Relaxed structures: P42/n Zr3Ge(100) on P63/mmc CuAlO2(10-10)

1 cell of Zr3Ge(100) on 2 of CuAlO2(10-10), with [001] along [1-210]; the film is strained by +3.8% and +2.0% in the plane and −2.3% along its normal. The learned potential PET-MAD placed the film on the substrate, for up to three pairs of terminations. DFT then relaxed up to 6 Å on each side of the interface, with the rest of the substrate held and the rest of the film rigid, and the same atoms of each slab alone.

The interface (32 Al, 32 Cu, 12 Ge, 64 O and 36 Zr atoms), relaxed in r2SCAN+rVV10:
176
Lattice="5.667 0 0 0 11.297 0 0 0 50.4" pbc="T T F"
O 0 0.961 7.432
O 2.833 0.961 7.432
Cu 0 2.819 7.402
Cu 2.834 2.819 7.402
O 2.831 4.678 7.433
O 5.665 4.678 7.433
Al 1.415 5.437 8.249
Al 4.249 5.437 8.249
Al 1.416 0.203 8.25
Al 4.25 0.203 8.25
O 2.831 6.596 8.959
O 5.665 6.596 8.959
O 2.833 10.343 8.962
O 5.666 10.343 8.962
Cu 2.831 8.469 9.06
Cu 5.665 8.469 9.06
O 1.417 0.965 9.938
O 4.251 0.965 9.938
Cu 1.416 2.822 9.935
Cu 4.249 2.822 9.935
O 1.416 4.679 9.938
O 4.249 4.679 9.938
Al 2.833 5.67 10.696
Al 5.666 5.67 10.696
Al 0 11.273 10.696
Al 2.833 11.273 10.696
O 1.416 6.624 11.509
O 4.25 6.624 11.509
Cu 1.418 8.472 11.501
Cu 4.251 8.472 11.501
O 1.417 10.319 11.51
O 4.251 10.319 11.51
O 0 0.956 12.342
O 2.834 0.956 12.342
Cu 0.001 2.824 12.338
Cu 2.834 2.824 12.338
O 2.833 4.691 12.341
O 5.666 4.691 12.341
Al 1.417 0 13.158
Al 4.25 0 13.158
Al 1.417 5.649 13.158
Al 4.25 5.649 13.158
O 0 6.611 13.976
O 2.834 6.611 13.976
Cu 0 8.473 13.976
Cu 2.834 8.473 13.976
O 0 10.334 13.976
O 2.834 10.334 13.976
O 1.417 0.963 14.794
O 4.25 0.963 14.794
Cu 1.417 2.824 14.794
Cu 4.25 2.824 14.794
O 1.417 4.686 14.794
O 4.25 4.686 14.794
Al 0 0 15.612
Al 2.834 0 15.612
Al 0 5.649 15.612
Al 2.834 5.649 15.612
O 1.417 6.611 16.43
O 4.25 6.611 16.43
Cu 1.417 8.473 16.43
Cu 4.25 8.473 16.43
O 1.417 10.334 16.43
O 4.25 10.334 16.43
O 0 0.963 17.248
O 2.834 0.963 17.248
Cu 0 2.824 17.248
Cu 2.834 2.824 17.248
O 0 4.686 17.248
O 2.834 4.686 17.248
Al 1.417 0 18.066
Al 4.25 0 18.066
Al 1.417 5.649 18.066
Al 4.25 5.649 18.066
O 0 6.611 18.884
O 2.834 6.611 18.884
Cu 0 8.473 18.884
Cu 2.834 8.473 18.884
O 0 10.334 18.884
O 2.834 10.334 18.884
O 1.417 0.963 19.702
O 4.25 0.963 19.702
Cu 1.417 2.824 19.702
Cu 4.25 2.824 19.702
O 1.417 4.686 19.702
O 4.25 4.686 19.702
Al 0 0 20.52
Al 2.834 0 20.52
Al 0 5.649 20.52
Al 2.834 5.649 20.52
O 4.253 6.626 21.337
Cu 4.252 8.475 21.349
O 1.418 6.617 21.354
Cu 1.419 8.475 21.37
O 1.418 10.332 21.364
O 4.251 10.324 21.353
O 2.842 0.957 22.149
O 5.665 0.958 22.146
Cu 2.861 2.824 22.108
Cu 5.644 2.822 22.104
O 0 4.687 22.131
O 2.843 4.691 22.132
Al 4.257 5.668 22.947
Al 1.421 0.045 22.995
Al 1.422 5.602 22.976
Al 4.254 11.281 22.973
O 2.843 6.618 23.845
O 0.006 6.598 23.852
Cu 0.033 8.474 23.868
Cu 2.816 8.486 23.853
O 0.013 10.352 23.886
O 2.83 10.354 23.894
O 4.262 1.023 24.52
Cu 4.226 2.833 24.51
O 1.437 4.573 24.535
O 4.256 4.631 24.478
O 1.418 1.077 24.558
Al 2.823 0.147 25.435
Al 0.007 0.207 25.397
Al 0.025 5.463 25.37
Al 2.804 5.565 25.381
Cu 2.002 2.77 25.679
O 1.385 6.154 26.402
O 4.271 5.864 26.498
O 4.259 10.913 26.494
O 1.341 11.022 26.599
Cu 1.24 8.036 27.036
Zr 3.793 3.786 27.622
Ge 0.846 3.154 27.717
Cu 4.268 7.559 27.747
Zr 5.434 10.046 28.028
Zr 2.278 0.756 28.351
Zr 0.677 5.775 28.495
Zr 2.258 8.509 29.4
Ge 3.408 5.849 29.514
Zr 5.064 1.851 29.602
Zr 2.141 3.398 30.276
Ge 3.839 10.62 30.313
Zr 5.045 7.892 30.566
Zr 0.956 10.826 31.017
Zr 4.88 4.451 31.443
Zr 1.993 6.636 31.775
Ge 0.581 2.097 32.198
Zr 3.442 1.381 32.302
Zr 3.45 9.509 32.903
Ge 0.577 8.766 33.039
Zr 2.012 4.23 33.497
Zr 4.859 6.39 33.768
Zr 0.952 0.078 34.134
Zr 4.99 3.015 34.587
Ge 3.841 0.241 34.828
Zr 2.17 7.474 34.926
Zr 5.095 9.042 35.697
Ge 3.427 4.984 35.798
Zr 2.272 2.209 36.041
Zr 0.645 5.151 36.488
Zr 2.406 10.132 36.852
Zr 5.258 0.995 37.128
Ge 1.024 7.759 37.586
Zr 3.817 7.016 37.719
Zr 3.831 3.842 38.306
Ge 1.055 3.092 38.428
Zr 5.239 9.869 39.004
Zr 2.349 0.692 39.242
Zr 0.655 5.689 39.541
Zr 2.184 8.576 40.107
Ge 3.453 5.876 40.227
Zr 5.093 1.811 40.312
Zr 2.197 3.398 41.114
Zr 4.996 7.918 41.399
Ge 3.79 10.565 41.377
Zr 0.901 10.819 41.875
Zr 5.013 4.4 42.116
Zr 1.832 6.404 42.322
Zr 3.63 1.476 42.965
Ge 0.676 2.043 43.002

The strained slab of P42/n Zr3Ge(100) alone (12 Ge and 36 Zr atoms), relaxed in r2SCAN+rVV10:
48
Lattice="5.667 0 0 0 11.297 0 0 0 28.8" pbc="T T F"
Ge 0.971 3.138 6.678
Zr 3.702 3.732 6.703
Zr 5.492 10.131 7.392
Zr 2.312 0.758 7.563
Zr 0.698 5.652 7.885
Ge 3.523 5.927 8.32
Zr 2.322 8.598 8.277
Zr 5.109 1.825 8.606
Zr 2.251 3.364 9.361
Ge 3.864 10.623 9.5
Zr 5.117 7.918 9.621
Zr 1.004 10.792 10.153
Zr 4.955 4.514 10.507
Zr 2.064 6.669 10.718
Ge 0.612 2.113 11.257
Zr 3.482 1.386 11.404
Zr 3.496 9.499 11.991
Ge 0.622 8.757 12.127
Zr 2.058 4.221 12.586
Zr 4.905 6.381 12.857
Zr 0.997 0.068 13.222
Zr 5.035 3.006 13.675
Ge 3.886 0.231 13.916
Zr 2.216 7.465 14.015
Zr 5.141 9.033 14.786
Ge 3.472 4.975 14.887
Zr 2.318 2.199 15.13
Zr 0.691 5.142 15.577
Zr 2.452 10.122 15.941
Zr 5.303 0.985 16.216
Ge 1.07 7.75 16.674
Zr 3.862 7.007 16.808
Zr 3.876 3.833 17.394
Ge 1.1 3.083 17.516
Zr 5.285 9.86 18.092
Zr 2.394 0.683 18.331
Zr 0.7 5.68 18.63
Zr 2.23 8.567 19.196
Ge 3.498 5.866 19.315
Zr 5.139 1.802 19.4
Zr 2.243 3.388 20.202
Zr 5.041 7.909 20.488
Ge 3.835 10.556 20.466
Zr 0.947 10.809 20.963
Zr 5.059 4.391 21.205
Zr 1.878 6.394 21.41
Zr 3.675 1.467 22.054
Ge 0.722 2.034 22.091

The interface (32 Al, 32 Cu, 12 Ge, 64 O and 36 Zr atoms), relaxed in r2SCAN+rVV10:
176
Lattice="5.667 0 0 0 11.297 0 0 0 50.4" pbc="T T F"
O 0 0.961 7.599
O 2.833 0.961 7.599
Cu 0 2.819 7.57
Cu 2.834 2.819 7.57
O 2.831 4.678 7.601
O 5.665 4.678 7.601
Al 1.416 0.203 8.418
Al 4.25 0.203 8.418
Al 1.415 5.437 8.417
Al 4.249 5.437 8.417
O 2.831 6.596 9.127
O 5.665 6.596 9.127
O 2.833 10.343 9.129
O 5.666 10.343 9.129
Cu 2.831 8.469 9.227
Cu 5.665 8.469 9.227
O 1.417 0.965 10.105
O 4.251 0.965 10.105
Cu 1.416 2.822 10.103
Cu 4.249 2.822 10.103
O 1.416 4.679 10.106
O 4.249 4.679 10.106
Al 2.833 5.67 10.863
Al 5.666 5.67 10.863
Al 0 11.273 10.864
Al 2.833 11.273 10.864
O 1.416 6.624 11.677
O 4.25 6.624 11.677
Cu 1.418 8.472 11.668
Cu 4.251 8.472 11.668
O 1.417 10.319 11.678
O 4.251 10.319 11.678
O 0 0.956 12.509
O 2.834 0.956 12.509
Cu 0.001 2.824 12.506
Cu 2.834 2.824 12.506
O 2.833 4.691 12.509
O 5.666 4.691 12.509
Al 1.417 0 13.326
Al 4.25 0 13.326
Al 1.417 5.649 13.326
Al 4.25 5.649 13.326
O 0 6.611 14.144
O 2.834 6.611 14.144
Cu 0 8.473 14.144
Cu 2.834 8.473 14.144
O 0 10.334 14.144
O 2.834 10.334 14.144
O 1.417 0.963 14.962
O 4.25 0.963 14.962
Cu 1.417 2.824 14.962
Cu 4.25 2.824 14.962
O 1.417 4.686 14.962
O 4.25 4.686 14.962
Al 0 0 15.78
Al 2.834 0 15.78
Al 0 5.649 15.78
Al 2.834 5.649 15.78
O 1.417 6.611 16.598
O 4.25 6.611 16.598
Cu 1.417 8.473 16.598
Cu 4.25 8.473 16.598
O 1.417 10.334 16.598
O 4.25 10.334 16.598
O 0 0.963 17.416
O 2.834 0.963 17.416
Cu 0 2.824 17.416
Cu 2.834 2.824 17.416
O 0 4.686 17.416
O 2.834 4.686 17.416
Al 1.417 0 18.234
Al 4.25 0 18.234
Al 1.417 5.649 18.234
Al 4.25 5.649 18.234
O 0 6.611 19.052
O 2.834 6.611 19.052
Cu 0 8.473 19.052
Cu 2.834 8.473 19.052
O 0 10.334 19.052
O 2.834 10.334 19.052
O 1.417 0.963 19.87
O 4.25 0.963 19.87
Cu 1.417 2.824 19.87
Cu 4.25 2.824 19.87
O 1.417 4.686 19.87
O 4.25 4.686 19.87
Al 0 0 20.688
Al 2.834 0 20.688
Al 0 5.649 20.688
Al 2.834 5.649 20.688
O 1.421 6.632 21.509
O 4.254 6.627 21.521
Cu 1.415 8.475 21.506
Cu 4.251 8.476 21.527
O 1.412 10.316 21.526
O 4.245 10.327 21.537
O 2.813 0.952 22.291
O 5.664 0.962 22.3
Cu 0.028 2.835 22.275
Cu 2.806 2.832 22.272
O 0.01 4.706 22.313
O 2.839 4.708 22.314
Al 4.229 0.041 23.141
Al 4.264 5.646 23.145
Al 1.427 5.697 23.129
Al 1.409 11.28 23.131
O 0.013 6.623 24.044
O 2.855 6.631 24.053
O 2.82 10.374 24.125
O 5.646 10.424 24.091
Cu 2.894 8.502 24.167
Cu 5.646 8.52 24.249
O 1.438 1.067 24.623
O 4.167 1.152 24.611
Cu 1.436 2.871 24.693
O 4.255 4.609 24.697
O 1.444 4.671 24.655
Al 5.595 0.418 25.492
Al 2.834 0.307 25.598
Cu 4.791 2.91 25.623
Al 2.873 5.489 25.57
Al 5.661 5.498 25.575
Cu 4.531 8.2 26.5
O 4.252 6.113 26.642
O 1.44 5.891 26.671
O 1.311 0.079 26.807
O 4.281 11.24 26.763
Cu 1.145 7.702 27.428
Ge 3.274 2.935 27.496
Zr 0.617 2.225 27.809
Zr 0.044 10.019 27.987
Ge 3.018 8.988 28.315
Zr 1.706 5.04 28.647
Zr 3.044 0.405 28.766
Zr 4.358 6.628 28.783
Zr 4.339 3.32 29.924
Ge 5.622 0.648 29.997
Zr 1.368 7.907 30.143
Zr 4.242 9.496 30.825
Ge 0.234 5.402 30.951
Zr 1.529 2.65 31.102
Zr 3.023 5.584 31.628
Zr 1.205 10.494 32.037
Zr 4.233 1.396 32.327
Ge 2.664 8.168 32.732
Zr 5.542 7.421 32.867
Zr 5.538 4.268 33.462
Ge 2.664 3.525 33.598
Zr 4.1 10.287 34.057
Zr 1.28 1.149 34.328
Zr 3.04 6.134 34.693
Zr 1.41 9.071 35.147
Ge 0.262 6.297 35.387
Zr 4.258 2.233 35.486
Zr 1.516 3.801 36.257
Ge 5.515 11.04 36.358
Zr 4.36 8.265 36.601
Zr 2.733 11.207 37.048
Zr 4.494 4.891 37.412
Zr 1.678 7.051 37.687
Ge 3.134 2.525 38.133
Zr 0.234 1.803 38.268
Zr 0.235 9.88 38.907
Ge 3.113 9.144 39.026
Zr 1.737 4.634 39.524
Zr 4.437 6.742 39.746
Zr 2.751 0.48 40.066
Zr 4.311 3.349 40.68
Ge 5.538 0.647 40.774
Zr 1.499 7.815 40.962
Zr 4.247 9.447 41.685
Ge 0.304 5.368 41.875
Zr 1.461 2.707 41.952
Zr 3.094 5.608 42.313
Zr 1.484 10.624 42.631
Zr 3.872 1.073 42.877

The strained slab of P42/n Zr3Ge(100) alone (12 Ge and 36 Zr atoms), relaxed in r2SCAN+rVV10:
48
Lattice="5.667 0 0 0 11.297 0 0 0 28.8" pbc="T T F"
Zr 0.002 1.911 6.839
Ge 2.634 2.574 6.934
Ge 3.103 9.139 7.246
Zr 0.122 9.937 7.253
Zr 1.664 4.94 7.842
Zr 4.378 6.837 8.169
Zr 2.774 0.309 8.359
Zr 4.345 3.44 8.931
Ge 5.527 0.635 9.15
Zr 1.48 7.947 9.17
Zr 4.259 9.441 9.989
Zr 1.479 2.686 10.146
Ge 0.25 5.428 10.095
Zr 3.041 5.579 10.734
Zr 1.301 10.549 11.142
Zr 4.055 1.429 11.412
Ge 2.625 8.175 11.858
Zr 5.503 7.428 11.993
Zr 5.5 4.276 12.588
Ge 2.626 3.533 12.725
Zr 4.062 10.294 13.183
Zr 1.242 1.157 13.454
Zr 3.002 6.141 13.82
Zr 1.372 9.079 14.273
Ge 0.223 6.304 14.514
Zr 4.22 2.241 14.612
Zr 1.478 3.808 15.383
Ge 5.476 11.048 15.484
Zr 4.322 8.272 15.727
Zr 2.695 11.215 16.174
Zr 4.456 4.898 16.538
Zr 1.64 7.058 16.814
Ge 3.096 2.532 17.259
Zr 0.196 1.811 17.394
Zr 0.196 9.887 18.033
Ge 3.075 9.152 18.152
Zr 1.698 4.641 18.65
Zr 4.398 6.749 18.872
Zr 2.713 0.487 19.192
Zr 4.273 3.357 19.807
Ge 5.5 0.655 19.9
Zr 1.461 7.823 20.088
Zr 4.208 9.454 20.811
Ge 0.266 5.376 21.001
Zr 1.423 2.715 21.078
Zr 3.056 5.615 21.439
Zr 1.446 10.632 21.757
Zr 3.834 1.08 22.004

The interface (32 Al, 32 Cu, 12 Ge, 64 O and 36 Zr atoms), relaxed in r2SCAN+rVV10:
176
Lattice="5.667 0 0 0 11.297 0 0 0 50.4" pbc="T T F"
O 0 0.961 7.537
O 2.833 0.961 7.537
Cu 0 2.819 7.508
Cu 2.834 2.819 7.508
O 2.831 4.678 7.538
O 5.665 4.678 7.538
Al 1.416 0.203 8.355
Al 4.25 0.203 8.355
Al 1.415 5.437 8.355
Al 4.249 5.437 8.355
O 2.831 6.596 9.065
O 5.665 6.596 9.065
O 2.833 10.343 9.067
O 5.666 10.343 9.067
Cu 2.831 8.469 9.165
Cu 5.665 8.469 9.165
O 1.417 0.965 10.043
O 4.251 0.965 10.043
Cu 1.416 2.822 10.041
Cu 4.249 2.822 10.041
O 1.416 4.679 10.043
O 4.249 4.679 10.043
Al 2.833 5.67 10.801
Al 5.666 5.67 10.801
Al 0 11.273 10.802
Al 2.833 11.273 10.802
O 1.416 6.624 11.614
O 4.25 6.624 11.614
Cu 1.418 8.472 11.606
Cu 4.251 8.472 11.606
O 1.417 10.319 11.615
O 4.251 10.319 11.615
O 0 0.956 12.447
O 2.834 0.956 12.447
Cu 0.001 2.824 12.444
Cu 2.834 2.824 12.444
O 2.833 4.691 12.446
O 5.666 4.691 12.446
Al 1.417 0 13.264
Al 4.25 0 13.264
Al 1.417 5.649 13.264
Al 4.25 5.649 13.264
O 0 6.611 14.082
O 2.834 6.611 14.082
Cu 0 8.473 14.082
Cu 2.834 8.473 14.082
O 0 10.334 14.082
O 2.834 10.334 14.082
O 1.417 0.963 14.9
O 4.25 0.963 14.9
Cu 1.417 2.824 14.9
Cu 4.25 2.824 14.9
O 1.417 4.686 14.9
O 4.25 4.686 14.9
Al 0 0 15.718
Al 2.834 0 15.718
Al 0 5.649 15.718
Al 2.834 5.649 15.718
O 1.417 6.611 16.536
O 4.25 6.611 16.536
Cu 1.417 8.473 16.536
Cu 4.25 8.473 16.536
O 1.417 10.334 16.536
O 4.25 10.334 16.536
O 0 0.963 17.354
O 2.834 0.963 17.354
Cu 0 2.824 17.354
Cu 2.834 2.824 17.354
O 0 4.686 17.354
O 2.834 4.686 17.354
Al 1.417 0 18.172
Al 4.25 0 18.172
Al 1.417 5.649 18.172
Al 4.25 5.649 18.172
O 0 6.611 18.989
O 2.834 6.611 18.989
Cu 0 8.473 18.989
Cu 2.834 8.473 18.989
O 0 10.334 18.989
O 2.834 10.334 18.989
O 1.417 0.963 19.807
O 4.25 0.963 19.807
Cu 1.417 2.824 19.807
Cu 4.25 2.824 19.807
O 1.417 4.686 19.807
O 4.25 4.686 19.807
Al 0 0 20.625
Al 2.834 0 20.625
Al 0 5.649 20.625
Al 2.834 5.649 20.625
O 1.422 6.621 21.44
Cu 1.418 8.474 21.442
O 4.252 6.611 21.457
Cu 4.248 8.474 21.466
O 1.41 10.327 21.453
O 4.249 10.338 21.459
Cu 0.028 2.822 22.217
Cu 2.803 2.822 22.216
O 0.019 4.677 22.245
O 2.831 4.677 22.246
O 0.008 0.964 22.265
O 2.811 0.97 22.267
Al 4.247 0.053 23.099
Al 4.258 5.593 23.09
Al 1.433 5.66 23.059
Al 1.397 11.278 23.086
O 0.013 6.603 23.9
O 2.85 6.591 23.928
Cu 2.825 8.463 23.914
Cu 5.659 8.469 23.908
O 2.834 10.342 23.905
O 5.633 10.334 23.954
O 4.253 1.015 24.695
Cu 1.396 2.819 24.678
O 1.43 4.647 24.678
O 4.282 4.599 24.665
O 1.372 0.992 24.762
Al 2.82 0.095 25.461
Al 2.861 5.535 25.528
Al 0.025 5.572 25.468
Al 5.614 0.022 25.6
Cu 4.2 2.869 26.014
Cu 1.321 8.396 26.176
O 1.447 10.318 26.265
O 1.423 6.514 26.376
O 4.314 6.253 26.453
O 4.075 10.96 26.7
Cu 4.602 8.011 27.295
Zr 1.702 2.959 27.586
Zr 4.263 4.782 28.061
Zr 2.632 9.865 28.089
Zr 4.221 1.259 28.358
Zr 1.496 5.959 28.51
Ge 5.446 9.691 28.94
Ge 0.109 3.253 29.808
Zr 4.03 7.456 29.846
Zr 1.286 0.603 29.856
Zr 2.888 3.393 30.44
Zr 1.288 8.426 30.882
Zr 3.897 10.624 31.055
Ge 2.46 5.978 31.55
Zr 5.346 5.311 31.662
Zr 5.33 2.095 32.293
Ge 2.434 1.386 32.427
Zr 3.863 8.143 32.891
Zr 1.043 10.302 33.162
Zr 2.803 3.99 33.527
Zr 1.173 6.928 33.98
Ge 0.024 4.153 34.221
Zr 4.021 0.089 34.32
Zr 1.279 1.657 35.09
Ge 5.277 8.896 35.191
Zr 4.123 6.121 35.435
Zr 2.496 9.063 35.882
Zr 4.257 2.747 36.246
Zr 1.441 4.907 36.521
Ge 2.875 0.375 36.979
Zr 0 10.928 37.113
Zr 5.665 7.771 37.71
Ge 2.875 7.032 37.847
Zr 1.419 2.489 38.291
Zr 4.176 4.631 38.566
Zr 2.501 9.603 38.966
Zr 4.003 1.2 39.56
Ge 5.281 9.756 39.606
Zr 1.227 5.758 39.703
Zr 4.018 7.24 40.528
Ge 5.613 3.255 40.555
Zr 1.138 0.457 40.809
Zr 2.713 3.536 41.376
Zr 1.119 8.319 41.513
Zr 3.859 10.297 41.844
Zr 5.399 5.247 42.436
Ge 2.418 6.045 42.426
Ge 2.792 1.272 42.844
Zr 5.435 2.022 42.905

The strained slab of P42/n Zr3Ge(100) alone (12 Ge and 36 Zr atoms), relaxed in r2SCAN+rVV10:
48
Lattice="5.667 0 0 0 11.297 0 0 0 28.8" pbc="T T F"
Zr 1.672 2.787 6.816
Zr 4.128 4.555 7.044
Zr 2.522 9.541 7.431
Zr 4.11 1.159 7.716
Ge 5.281 9.786 7.803
Zr 1.339 5.766 7.953
Zr 4.069 7.289 8.688
Ge 0.03 3.223 8.934
Zr 1.232 0.495 9.023
Zr 2.828 3.383 9.589
Zr 1.108 8.4 9.94
Zr 3.853 10.581 10.186
Ge 2.458 6.007 10.636
Zr 5.333 5.311 10.775
Zr 5.306 2.079 11.425
Ge 2.423 1.365 11.546
Zr 3.884 8.134 11.988
Zr 1.064 10.294 12.259
Zr 2.823 3.981 12.624
Zr 1.194 6.919 13.078
Ge 0.045 4.144 13.318
Zr 4.042 0.081 13.417
Zr 1.3 1.649 14.188
Ge 5.298 8.888 14.289
Zr 4.144 6.112 14.532
Zr 2.517 9.055 14.979
Zr 4.278 2.738 15.343
Zr 1.462 4.898 15.618
Ge 2.896 0.366 16.077
Zr 0.021 10.92 16.21
Zr 0.019 7.762 16.807
Ge 2.896 7.024 16.944
Zr 1.44 2.481 17.388
Zr 4.197 4.623 17.664
Zr 2.522 9.595 18.063
Zr 4.024 1.192 18.657
Ge 5.302 9.748 18.704
Zr 1.248 5.749 18.801
Zr 4.038 7.232 19.625
Ge 5.634 3.247 19.652
Zr 1.159 0.448 19.906
Zr 2.734 3.528 20.473
Zr 1.14 8.31 20.611
Zr 3.88 10.289 20.942
Zr 5.42 5.239 21.533
Ge 2.439 6.037 21.523
Ge 2.813 1.263 21.942
Zr 5.456 2.014 22.002
